Relaxed structures from a DFT study of the etch step (*Si)3Si• + CHF3(g) → (*Si)3SiF + CHF2(g) (the dangling bond taking F from CHF3) on Si(111), with one H on each top Si atom

They can include metastable forms, forms that only their symmetry keeps from distorting, and reference structures, such as a clean host or a free molecule. Many lattices were held, and may come from another functional. Learned potentials proposed many of the starting structures, and made any amorphous part.

A slab (1 C, 3 F, 18 H and 54 Si atoms, net moment 1 μB), relaxed in r2SCAN+rVV10 with the first 27 atoms held:
76
Lattice="11.531 0 0 -5.7655 9.9861 0 0 0 25" pbc="T T F"
H 1.922 1.11 6
H 5.765 1.11 6
H 9.609 1.11 6
H 0 4.438 6
H 3.844 4.438 6
H 7.687 4.438 6
H -1.922 7.767 6
H 1.922 7.767 6
H 5.766 7.767 6
Si 1.922 1.11 7.496
Si 5.765 1.11 7.496
Si 9.609 1.11 7.496
Si 0 4.438 7.496
Si 3.844 4.438 7.496
Si 7.687 4.438 7.496
Si -1.922 7.767 7.496
Si 1.922 7.767 7.496
Si 5.766 7.767 7.496
Si 0 0 8.28
Si 3.844 0 8.28
Si 7.687 0 8.28
Si -1.922 3.329 8.28
Si 1.922 3.329 8.28
Si 5.766 3.329 8.28
Si -3.844 6.657 8.28
Si 0 6.657 8.28
Si 3.844 6.657 8.28
Si 0 0 10.628
Si 7.688 0.001 10.629
Si -1.922 3.328 10.629
Si 1.923 3.329 10.632
Si 5.763 3.33 10.632
Si -3.842 6.66 10.625
Si -0.001 6.658 10.621
Si 3.844 6.657 10.632
Si -1.923 9.984 10.625
Si 0 2.218 11.415
Si 3.843 2.214 11.416
Si 7.686 2.22 11.416
Si -1.92 5.549 11.405
Si 1.919 5.55 11.413
Si 5.77 5.55 11.417
Si -3.844 8.877 11.413
Si 0 8.874 11.404
Si 3.845 8.877 11.415
Si 0.001 2.219 13.766
Si 3.841 2.215 13.775
Si 7.686 2.22 13.77
Si -1.917 5.55 13.751
Si 1.917 5.551 13.769
Si 5.768 5.552 13.775
Si -3.844 8.877 13.763
Si 0 8.87 13.75
Si 3.844 8.875 13.766
Si 1.919 1.106 14.533
Si 5.765 1.098 14.518
Si 9.61 1.109 14.525
Si -0.003 4.438 14.526
Si 3.841 4.439 14.458
Si 7.697 4.444 14.519
Si -1.921 7.766 14.519
Si 1.921 7.77 14.526
Si 5.767 7.771 14.533
H 1.916 1.102 16.027
H 5.763 1.052 16.011
H 9.608 1.11 16.022
H -0.014 4.441 16.021
H 7.733 4.467 16.013
H -1.914 7.763 16.014
H 1.912 7.777 16.021
H 5.77 7.776 16.027
H 7.251 2.483 17.442
F 5.504 3.471 17.441
C 6.485 2.859 18.126
F 5.942 1.856 18.826
F 7.008 3.743 18.984

A slab (1 C, 3 F, 18 H and 54 Si atoms, net moment 1 μB), relaxed in r2SCAN+rVV10 with the first 27 atoms held:
76
Lattice="11.531 0 0 -5.7655 9.9861 0 0 0 25" pbc="T T F"
H 1.922 1.11 6
H 5.765 1.11 6
H 9.609 1.11 6
H 0 4.438 6
H 3.844 4.438 6
H 7.687 4.438 6
H -1.922 7.767 6
H 1.922 7.767 6
H 5.766 7.767 6
Si 1.922 1.11 7.496
Si 5.765 1.11 7.496
Si 9.609 1.11 7.496
Si 0 4.438 7.496
Si 3.844 4.438 7.496
Si 7.687 4.438 7.496
Si -1.922 7.767 7.496
Si 1.922 7.767 7.496
Si 5.766 7.767 7.496
Si 0 0 8.28
Si 3.844 0 8.28
Si 7.687 0 8.28
Si -1.922 3.329 8.28
Si 1.922 3.329 8.28
Si 5.766 3.329 8.28
Si -3.844 6.657 8.28
Si 0 6.657 8.28
Si 3.844 6.657 8.28
Si 0.001 0 10.628
Si 3.843 0 10.629
Si 7.689 0 10.628
Si -1.921 3.327 10.628
Si 1.922 3.326 10.628
Si 5.768 3.328 10.63
Si -3.844 6.658 10.629
Si 0 6.657 10.622
Si 3.846 6.659 10.628
Si 0 2.218 11.416
Si 3.846 2.221 11.418
Si 7.689 2.218 11.419
Si -1.919 5.548 11.406
Si 1.923 5.547 11.402
Si 5.765 5.546 11.417
Si -3.844 8.877 11.417
Si 0.001 8.875 11.407
Si 3.845 8.877 11.416
Si 1.914 5.552 13.749
Si 0.003 2.218 13.766
Si 3.845 2.212 13.774
Si 7.689 2.218 13.773
Si -1.916 5.549 13.752
Si 5.773 5.55 13.773
Si -3.843 8.876 13.768
Si 0.002 8.871 13.752
Si 3.846 8.875 13.766
Si 1.921 1.106 14.534
Si 5.77 1.097 14.524
Si 9.612 1.108 14.528
Si 0 4.438 14.521
Si 3.836 4.443 14.504
Si 7.701 4.441 14.524
Si -1.918 7.765 14.521
Si 1.922 7.767 14.521
Si 5.768 7.769 14.534
H 5.767 1.05 16.016
H 1.92 1.104 16.028
H 9.613 1.107 16.024
H -0.001 4.447 16.015
H 7.741 4.467 16.016
H -1.911 7.761 16.015
H 1.914 7.763 16.015
H 5.77 7.772 16.028
F 3.79 4.471 16.122
C 5.913 3.247 17.75
H 6.841 2.711 17.959
F 4.819 2.615 18.158
F 5.915 4.512 18.158

A slab (1 C, 3 F, 18 H and 54 Si atoms, net moment 1 μB), relaxed in r2SCAN+rVV10 with the first 27 atoms held:
76
Lattice="11.531 0 0 -5.7655 9.9861 0 0 0 25" pbc="T T F"
H 1.922 1.11 6
H 5.765 1.11 6
H 9.609 1.11 6
H 0 4.438 6
H 3.844 4.438 6
H 7.687 4.438 6
H -1.922 7.767 6
H 1.922 7.767 6
H 5.766 7.767 6
Si 1.922 1.11 7.496
Si 5.765 1.11 7.496
Si 9.609 1.11 7.496
Si 0 4.438 7.496
Si 3.844 4.438 7.496
Si 7.687 4.438 7.496
Si -1.922 7.767 7.496
Si 1.922 7.767 7.496
Si 5.766 7.767 7.496
Si 0 0 8.28
Si 3.844 0 8.28
Si 7.687 0 8.28
Si -1.922 3.329 8.28
Si 1.922 3.329 8.28
Si 5.766 3.329 8.28
Si -3.844 6.657 8.28
Si 0 6.657 8.28
Si 3.844 6.657 8.28
Si -0.001 0.001 10.628
Si 7.687 0 10.629
Si -1.922 3.329 10.629
Si 1.921 3.329 10.631
Si 5.767 3.329 10.631
Si -3.84 6.66 10.625
Si -0.005 6.66 10.626
Si 3.843 6.658 10.631
Si -1.922 9.981 10.626
Si 0 2.219 11.416
Si 3.844 2.215 11.407
Si 7.689 2.218 11.415
Si -1.922 5.548 11.414
Si 1.918 5.55 11.41
Si 5.77 5.551 11.409
Si -3.844 8.876 11.412
Si 0 8.877 11.415
Si 3.844 8.877 11.415
Si -0.001 2.219 13.767
Si 3.844 2.206 13.764
Si 7.69 2.218 13.765
Si -1.92 5.549 13.763
Si 1.91 5.556 13.767
Si 5.78 5.556 13.766
Si -3.843 8.874 13.761
Si -0.001 8.876 13.765
Si 3.844 8.879 13.766
Si 3.846 4.441 14.417
Si 1.918 1.104 14.526
Si 5.77 1.107 14.529
Si 9.611 1.11 14.531
Si -0.003 4.436 14.531
Si 7.694 4.436 14.528
Si -1.922 7.767 14.527
Si 1.923 7.773 14.529
Si 5.766 7.772 14.53
H 1.921 1.092 16.02
H 5.764 1.109 16.024
H 9.61 1.109 16.026
H -0.003 4.44 16.025
H 7.693 4.438 16.023
H -1.923 7.767 16.022
H 1.921 7.771 16.024
H 5.769 7.77 16.025
H 3.308 3.363 17.119
F 1.606 2.972 18.109
C 2.945 3.041 18.102
F 3.432 1.832 18.415
F 3.326 3.908 19.049

A slab (1 C, 3 F, 18 H and 54 Si atoms, net moment 1 μB), relaxed in r2SCAN+rVV10 with the first 27 atoms held:
76
Lattice="11.531 0 0 -5.7655 9.9861 0 0 0 25" pbc="T T F"
H 1.922 1.11 6
H 5.765 1.11 6
H 9.609 1.11 6
H 0 4.438 6
H 3.844 4.438 6
H 7.687 4.438 6
H -1.922 7.767 6
H 1.922 7.767 6
H 5.766 7.767 6
Si 1.922 1.11 7.496
Si 5.765 1.11 7.496
Si 9.609 1.11 7.496
Si 0 4.438 7.496
Si 3.844 4.438 7.496
Si 7.687 4.438 7.496
Si -1.922 7.767 7.496
Si 1.922 7.767 7.496
Si 5.766 7.767 7.496
Si 0 0 8.28
Si 3.844 0 8.28
Si 7.687 0 8.28
Si -1.922 3.329 8.28
Si 1.922 3.329 8.28
Si 5.766 3.329 8.28
Si -3.844 6.657 8.28
Si 0 6.657 8.28
Si 3.844 6.657 8.28
Si 0 0.001 10.628
Si 7.688 0 10.629
Si -1.921 3.328 10.629
Si 1.923 3.328 10.632
Si 5.766 3.327 10.631
Si -3.84 6.66 10.625
Si -0.002 6.659 10.624
Si 3.843 6.657 10.631
Si -1.921 9.983 10.625
Si 0.001 2.219 11.415
Si 3.845 2.213 11.414
Si 7.689 2.218 11.417
Si -1.921 5.548 11.411
Si 1.918 5.55 11.411
Si 5.771 5.549 11.408
Si -3.843 8.877 11.413
Si 0.001 8.875 11.41
Si 3.845 8.876 11.415
Si 0.002 2.219 13.766
Si 3.848 2.208 13.772
Si 7.688 2.217 13.77
Si 5.774 5.55 13.764
Si -1.918 5.55 13.76
Si 1.914 5.553 13.767
Si -3.84 8.879 13.764
Si 0.003 8.877 13.759
Si 3.843 8.878 13.765
Si 3.842 4.438 14.436
Si 1.921 1.109 14.533
Si 5.771 1.104 14.534
Si 9.613 1.11 14.53
Si -0.001 4.436 14.529
Si 7.696 4.438 14.524
Si -1.917 7.768 14.522
Si 1.923 7.77 14.529
Si 5.768 7.77 14.522
H 1.919 1.105 16.028
H 5.772 1.087 16.027
H 9.613 1.107 16.025
H -0.005 4.439 16.024
H 7.706 4.447 16.02
H -1.911 7.771 16.017
H 1.921 7.771 16.023
H 5.769 7.77 16.019
H 5.463 5.462 17.121
F 5.347 3.504 17.544
C 5.184 4.78 17.929
F 3.901 4.953 18.271
F 5.942 4.99 19.012

A slab (1 C, 3 F, 18 H and 54 Si atoms, net moment 1 μB), relaxed in r2SCAN+rVV10 with the first 27 atoms held:
76
Lattice="11.531 0 0 -5.7655 9.9861 0 0 0 25" pbc="T T F"
H 1.922 1.11 6
H 5.765 1.11 6
H 9.609 1.11 6
H 0 4.438 6
H 3.844 4.438 6
H 7.687 4.438 6
H -1.922 7.767 6
H 1.922 7.767 6
H 5.766 7.767 6
Si 1.922 1.11 7.496
Si 5.765 1.11 7.496
Si 9.609 1.11 7.496
Si 0 4.438 7.496
Si 3.844 4.438 7.496
Si 7.687 4.438 7.496
Si -1.922 7.767 7.496
Si 1.922 7.767 7.496
Si 5.766 7.767 7.496
Si 0 0 8.28
Si 3.844 0 8.28
Si 7.687 0 8.28
Si -1.922 3.329 8.28
Si 1.922 3.329 8.28
Si 5.766 3.329 8.28
Si -3.844 6.657 8.28
Si 0 6.657 8.28
Si 3.844 6.657 8.28
Si 0 0 10.628
Si 7.689 -0.001 10.628
Si -1.921 3.328 10.628
Si 1.923 3.33 10.632
Si 5.766 3.331 10.632
Si -3.842 6.658 10.626
Si -0.001 6.659 10.624
Si 3.845 6.655 10.633
Si -1.921 9.984 10.622
Si 0.001 2.218 11.414
Si 3.845 2.214 11.41
Si 7.689 2.218 11.412
Si -1.92 5.548 11.409
Si 1.919 5.551 11.416
Si 5.771 5.55 11.423
Si -3.842 8.876 11.407
Si 0 8.877 11.407
Si 3.845 8.875 11.416
Si 0.001 2.217 13.764
Si 3.844 2.211 13.765
Si 7.69 2.217 13.76
Si -1.92 5.547 13.758
Si 1.92 5.55 13.774
Si 5.772 5.547 13.785
Si -3.843 8.874 13.754
Si 0.001 8.875 13.755
Si 3.846 8.874 13.768
Si 1.921 1.103 14.523
Si 5.77 1.105 14.521
Si 9.611 1.107 14.525
Si -0.001 4.436 14.525
Si 3.843 4.431 14.459
Si 7.698 4.432 14.528
Si -1.921 7.766 14.517
Si 1.92 7.771 14.527
Si 5.771 7.772 14.531
H 1.919 1.094 16.019
H 5.772 1.101 16.017
H 9.609 1.11 16.021
H -0.01 4.435 16.021
H 7.727 4.421 16.021
H -1.922 7.767 16.013
H 1.9 7.788 16.021
H 5.793 7.806 16.024
F 3.78 6.424 17.533
F 5.65 5.314 17.557
C 4.746 5.937 18.325
F 5.349 6.966 18.934
H 4.326 5.246 19.06

A slab (1 C, 3 F, 18 H and 54 Si atoms, net moment 1 μB), relaxed in r2SCAN+rVV10 with the first 27 atoms held:
76
Lattice="11.531 0 0 -5.7655 9.9861 0 0 0 25" pbc="T T F"
H 1.922 1.11 6
H 5.765 1.11 6
H 9.609 1.11 6
H 0 4.438 6
H 3.844 4.438 6
H 7.687 4.438 6
H -1.922 7.767 6
H 1.922 7.767 6
H 5.766 7.767 6
Si 1.922 1.11 7.496
Si 5.765 1.11 7.496
Si 9.609 1.11 7.496
Si 0 4.438 7.496
Si 3.844 4.438 7.496
Si 7.687 4.438 7.496
Si -1.922 7.767 7.496
Si 1.922 7.767 7.496
Si 5.766 7.767 7.496
Si 0 0 8.28
Si 3.844 0 8.28
Si 7.687 0 8.28
Si -1.922 3.329 8.28
Si 1.922 3.329 8.28
Si 5.766 3.329 8.28
Si -3.844 6.657 8.28
Si 0 6.657 8.28
Si 3.844 6.657 8.28
Si 0.001 0 10.628
Si 7.688 -0.001 10.628
Si -1.922 3.328 10.628
Si 1.923 3.329 10.632
Si 5.765 3.328 10.632
Si -3.841 6.659 10.625
Si -0.004 6.659 10.625
Si 3.844 6.657 10.632
Si -1.923 9.983 10.625
Si 0.001 2.218 11.414
Si 3.844 2.213 11.413
Si 7.689 2.218 11.414
Si -1.922 5.547 11.414
Si 1.917 5.55 11.412
Si 5.77 5.55 11.411
Si -3.843 8.876 11.414
Si -0.001 8.876 11.41
Si 3.845 8.877 11.414
Si 0 2.217 13.765
Si 3.844 2.204 13.768
Si 7.69 2.217 13.764
Si -1.92 5.547 13.765
Si 1.911 5.553 13.768
Si 5.777 5.553 13.767
Si -3.844 8.875 13.766
Si -0.002 8.876 13.76
Si 3.845 8.877 13.764
Si 3.846 4.435 14.423
Si 1.918 1.106 14.532
Si 5.772 1.105 14.529
Si 9.611 1.108 14.529
Si -0.002 4.433 14.531
Si 7.693 4.434 14.529
Si -1.921 7.766 14.528
Si 1.922 7.773 14.524
Si 5.765 7.769 14.532
H 1.918 1.105 16.026
H 5.773 1.101 16.023
H 9.61 1.107 16.024
H -0.001 4.434 16.026
H 7.695 4.435 16.024
H -1.918 7.766 16.022
H 1.915 7.785 16.017
H 5.764 7.768 16.027
H 3.24 5.49 17.146
C 2.952 5.885 18.126
F 1.617 5.955 18.233
F 3.452 7.116 18.306
F 3.411 5.096 19.105
